Relaxed point defects in CuHg2BSe4 (I-4)

Each is one defect in a periodic cell, named by the atoms that it adds and removes. Nearby atoms may have rearranged, and its site needn't be the most stable one. Unless it was free, the lattice is the bulk crystal's, which may come from another functional.

One interstitial Mg atom (B6Cu6Hg12MgSe24, charge +2), loosely relaxed in r2SCAN:
49
Lattice="2.8876 -8.6629 -5.3832 2.8876 8.6629 -5.3832 8.6629 -2.8876 5.3832" pbc="T T T"
Cu 5.838 -0.045 -10.677
Se 7.423 -1.073 -9.254
Hg 5.703 -2.909 -8.103
B 8.669 -0.009 -7.982
Hg 5.717 2.833 -8.046
Se 3.986 -1.326 -6.809
Se 7.605 1.313 -6.825
Se 3.948 4.458 -6.834
Se 9.67 -1.298 -6.716
Hg 5.751 -5.701 -5.393
Cu 2.968 -2.974 -5.418
Hg 5.77 0.035 -5.389
Hg 5.724 5.744 -5.358
Cu 8.624 -2.994 -5.251
Cu 8.643 2.83 -5.309
Se 12.82 -1.911 -3.96
Se 10.311 1.814 -3.961
Se 7.112 -7.613 -3.902
Se 10.295 -4.122 -3.943
Se 4.485 -3.958 -3.861
Se 7.032 -1.809 -3.895
Se 4.479 1.848 -3.933
Se 7.055 3.921 -3.897
Hg 8.786 -0.084 -2.879
Hg 8.098 -5.363 -2.839
B 11.586 -2.955 -2.663
Hg 2.875 0.027 -2.736
B 5.707 -2.797 -2.618
B 5.724 2.91 -2.643
Se 10.66 4.334 -1.622
Se 10.536 -7.44 -1.463
Se 10.53 -1.644 -1.481
Se 4.676 4.214 -1.459
Se 4.613 -1.531 -1.43
Se 1.142 1.52 -1.382
Se 6.82 1.567 -1.435
Se 6.67 -4.001 -1.238
Hg 8.761 3.13 -0.616
Hg 8.701 -8.696 -0.034
Hg 8.825 -2.976 -0.026
Cu 5.819 -0.101 0.03
Cu 11.518 -0.004 -0.002
Se 10.054 -4.796 1.406
Se 9.884 1.039 1.412
Mg 7.261 1.682 1.408
Se 7.447 -1.162 1.485
Hg 5.584 -2.757 2.576
B 8.738 -5.788 2.664
B 8.771 -0.092 2.797

One interstitial Mg atom (B6Cu6Hg12MgSe24), loosely relaxed in r2SCAN:
49
Lattice="2.8876 -8.6629 -5.3832 2.8876 8.6629 -5.3832 8.6629 -2.8876 5.3832" pbc="T T T"
Se 7.374 -0.974 -9.344
Hg 5.856 -2.775 -8.144
B 8.564 0.081 -8.02
Hg 5.755 2.91 -7.89
Se 3.904 -1.35 -6.828
Se 7.501 1.304 -6.793
Se 3.961 4.451 -6.794
Se 9.569 -1.139 -6.722
Hg 5.671 -5.574 -5.619
Cu 8.641 2.849 -5.365
Cu 8.673 -2.935 -5.346
Hg 5.711 -0.09 -5.344
Hg 5.778 5.802 -5.327
Hg 11.426 -0.064 -4.968
Se 10.316 -3.964 -3.988
Se 6.917 3.816 -4.044
Se 6.997 -7.544 -3.931
Se 4.453 -3.973 -3.929
Se 7.056 -1.879 -3.926
Se 12.874 -1.89 -3.898
Se 4.406 1.758 -3.937
Se 10.183 1.87 -3.83
Hg 8.649 -5.629 -2.796
Hg 2.866 -0.04 -2.779
Mg 8.734 -9.138 -2.701
B 5.747 -2.902 -2.698
B 11.556 -2.917 -2.668
B 5.718 2.84 -2.735
Hg 8.621 -0.089 -2.595
B 11.585 2.836 -2.626
Se 1.041 1.624 -1.553
Se 10.406 -7.46 -1.545
Se 6.771 -4.219 -1.459
Se 4.688 -1.633 -1.46
Se 6.787 1.599 -1.498
Se 4.762 4.194 -1.494
Se 10.46 -1.689 -1.427
Se 10.619 4.087 -1.377
Hg 8.661 2.864 -0.128
Cu 11.491 -5.871 -0.021
Hg 8.61 -3.106 0.039
Cu 5.657 0.04 -0.048
Cu 11.511 -0.05 -0.024
Se 7.746 -0.761 0.999
Se 10.106 1.221 1.447
Se 9.966 -4.806 1.469
Hg 5.861 -3.085 2.513
B 8.795 0.111 2.57
Cu 8.671 -2.829 5.336

One interstitial Mg atom (B6Cu6Hg12MgSe24, charge +1, atomic moments summing to 0.6 μB), loosely relaxed in r2SCAN:
49
Lattice="2.8876 -8.6629 -5.3832 2.8876 8.6629 -5.3832 8.6629 -2.8876 5.3832" pbc="T T T"
Cu 5.844 -0.03 -10.684
Se 7.377 -1.129 -9.253
Hg 5.688 -2.933 -8.166
Hg 5.767 2.853 -8.113
B 8.636 -0.069 -7.989
Se 3.954 4.467 -6.852
Se 3.993 -1.297 -6.823
Se 7.606 1.277 -6.827
Se 9.66 -1.329 -6.722
Cu 2.975 -2.956 -5.436
Hg 5.779 0.019 -5.384
Hg 5.736 5.73 -5.372
Hg 5.796 -5.748 -5.347
Cu 8.631 2.808 -5.316
Cu 8.629 -3.005 -5.237
Se 12.859 -1.848 -3.962
Se 10.308 1.83 -3.952
Se 7.028 -7.71 -3.906
Mg 10.098 -6.931 -3.944
Se 10.376 -4.041 -3.95
Se 4.499 -3.94 -3.88
Se 7.035 -1.823 -3.876
Se 4.483 1.849 -3.934
Se 7.042 3.9 -3.896
Hg 8.122 -5.394 -2.791
Hg 8.77 -0.069 -2.831
Hg 2.872 0.021 -2.754
B 11.635 -2.909 -2.684
B 5.705 -2.8 -2.607
B 5.721 2.899 -2.63
Se 10.665 4.332 -1.626
Se 10.55 -7.453 -1.451
Se 10.552 -1.625 -1.483
Se 4.609 -1.522 -1.436
Se 1.155 1.529 -1.39
Se 6.829 1.567 -1.421
Se 4.678 4.196 -1.445
Se 6.631 -3.987 -1.207
Hg 8.734 3.192 -0.573
Hg 8.812 -2.968 -0.063
Hg 8.67 -8.677 -0.047
Cu 11.527 0.018 0.001
Cu 5.794 -0.097 0.057
Se 10.048 -4.788 1.385
Se 9.855 1.036 1.401
Se 7.446 -1.154 1.487
Hg 5.604 -2.784 2.589
B 8.747 -5.781 2.656
B 8.767 -0.098 2.794

One interstitial Mg atom (B6Cu6Hg12MgSe24, charge +2), relaxed in HSE06:
49
Lattice="2.8876 -8.6629 -5.3832 2.8876 8.6629 -5.3832 8.6629 -2.8876 5.3832" pbc="T T T"
Cu 5.837 -0.041 -10.667
Se 7.443 -1.085 -9.253
Hg 5.71 -2.898 -8.107
Hg 5.715 2.831 -8.05
B 8.667 -0.002 -7.987
Se 3.997 -1.309 -6.823
Se 7.587 1.302 -6.835
Se 3.963 4.469 -6.847
Se 9.684 -1.276 -6.734
Hg 5.754 -5.706 -5.393
Cu 2.973 -2.976 -5.42
Hg 5.771 0.032 -5.392
Hg 5.722 5.738 -5.365
Cu 8.63 -2.992 -5.262
Cu 8.637 2.825 -5.305
Se 7.094 -7.581 -3.886
Se 10.298 -4.144 -3.929
Se 12.803 -1.895 -3.949
Se 7.019 -1.797 -3.892
Se 4.496 1.834 -3.924
Se 10.324 1.799 -3.945
Se 7.036 3.943 -3.883
Se 4.501 -3.974 -3.85
Hg 8.788 -0.101 -2.873
Hg 8.094 -5.358 -2.819
B 11.581 -2.962 -2.67
Hg 2.876 0.025 -2.733
B 5.709 -2.796 -2.623
B 5.715 2.919 -2.643
Se 10.658 4.325 -1.641
Se 10.54 -7.47 -1.464
Se 10.517 -1.666 -1.491
Se 4.653 4.209 -1.469
Se 4.603 -1.55 -1.439
Se 1.159 1.529 -1.388
Se 6.826 1.589 -1.444
Se 6.677 -3.976 -1.24
Hg 8.747 3.13 -0.621
Hg 8.702 -8.699 -0.028
Hg 8.825 -2.973 -0.013
Cu 5.798 -0.107 0.031
Cu 11.52 -0.006 -0.004
Se 10.046 -4.78 1.414
Se 9.877 1.046 1.429
Mg 7.269 1.666 1.402
Se 7.466 -1.166 1.491
Hg 5.581 -2.744 2.571
B 8.745 -5.79 2.66
B 8.777 -0.104 2.796

One interstitial Mg atom (B6Cu6Hg12MgSe24, charge +1, atomic moments summing to 0.6 μB), relaxed in HSE06:
49
Lattice="2.8876 -8.6629 -5.3832 2.8876 8.6629 -5.3832 8.6629 -2.8876 5.3832" pbc="T T T"
Cu 5.847 -0.034 -10.685
Se 7.377 -1.166 -9.249
Hg 5.678 -2.944 -8.16
B 8.622 -0.081 -8.001
Se 3.97 4.476 -6.868
Se 4.014 -1.279 -6.835
Se 7.584 1.258 -6.841
Se 9.673 -1.322 -6.745
Cu 2.98 -2.953 -5.436
Hg 5.779 0.02 -5.378
Hg 5.738 5.725 -5.381
Hg 5.811 -5.765 -5.338
Cu 8.621 2.801 -5.318
Cu 8.638 -3.008 -5.24
Se 12.863 -1.817 -3.958
Se 6.997 -7.71 -3.894
Mg 10.082 -6.925 -3.925
Se 4.526 -3.955 -3.876
Se 10.403 -4.038 -3.936
Se 7.028 -1.804 -3.87
Se 4.502 1.836 -3.919
Se 10.315 1.805 -3.946
Se 7.028 3.927 -3.88
Hg 8.091 -5.394 -2.777
Hg 8.771 -0.079 -2.819
Hg 2.886 -5.801 -2.737
B 11.652 -2.903 -2.696
Hg 2.867 0.02 -2.738
B 5.705 -2.793 -2.611
B 5.717 2.909 -2.625
Se 10.654 4.322 -1.653
Se 10.544 -1.643 -1.497
Se 10.564 -7.489 -1.443
Se 4.598 -1.534 -1.445
Se 1.174 1.536 -1.396
Se 6.851 1.599 -1.425
Se 4.654 4.189 -1.449
Se 6.626 -3.956 -1.204
Hg 8.719 3.222 -0.536
Hg 8.663 -8.681 -0.055
Hg 8.811 -2.97 -0.066
Cu 5.783 -0.094 0.048
Cu 11.533 0.016 0.001
Se 10.032 -4.774 1.389
Se 9.841 1.038 1.413
Se 7.469 -1.154 1.482
B 8.746 -5.787 2.648
Hg 5.612 -2.768 2.57
B 8.773 -0.113 2.793

One interstitial Mg atom (B6Cu6Hg12MgSe24), relaxed in HSE06:
49
Lattice="2.8876 -8.6629 -5.3832 2.8876 8.6629 -5.3832 8.6629 -2.8876 5.3832" pbc="T T T"
Se 7.402 -0.972 -9.333
Hg 5.864 -2.758 -8.156
B 8.561 0.099 -8.002
Hg 5.756 2.917 -7.904
Se 3.915 -1.33 -6.838
Se 7.478 1.315 -6.794
Se 3.994 4.461 -6.796
Se 9.551 -1.104 -6.701
Hg 5.679 -5.59 -5.604
Cu 8.669 -2.948 -5.357
Hg 5.708 -0.084 -5.353
Cu 8.659 2.852 -5.362
Hg 5.795 5.788 -5.289
Hg 11.411 -0.08 -4.991
Se 10.321 -3.985 -3.979
Se 6.896 3.79 -4.035
Se 6.984 -7.521 -3.9
Se 4.476 -3.987 -3.922
Se 7.042 -1.858 -3.924
Se 12.855 -1.874 -3.889
Se 4.4 1.722 -3.923
Se 10.207 1.842 -3.806
Hg 8.648 -5.634 -2.788
Hg 2.842 -0.063 -2.781
Mg 8.74 -9.178 -2.736
B 5.752 -2.9 -2.698
B 11.55 -2.918 -2.673
B 5.704 2.818 -2.741
Hg 8.608 -0.094 -2.585
B 11.592 2.827 -2.615
Se 10.397 -7.463 -1.567
Se 1.061 1.65 -1.57
Se 6.8 -4.197 -1.463
Se 4.659 -1.655 -1.472
Se 6.791 1.603 -1.494
Se 4.74 4.172 -1.518
Se 10.438 -1.704 -1.438
Se 10.627 4.064 -1.372
Cu 5.636 0.037 -0.065
Hg 8.668 2.863 -0.129
Cu 11.494 -5.866 -0.021
Cu 11.509 -0.045 -0.025
Hg 8.592 -3.068 0.075
Se 7.803 -0.702 0.964
Se 9.94 -4.794 1.474
Se 10.112 1.255 1.456
Hg 5.865 -3.138 2.506
B 8.809 0.135 2.562
Cu 8.672 -2.817 5.327
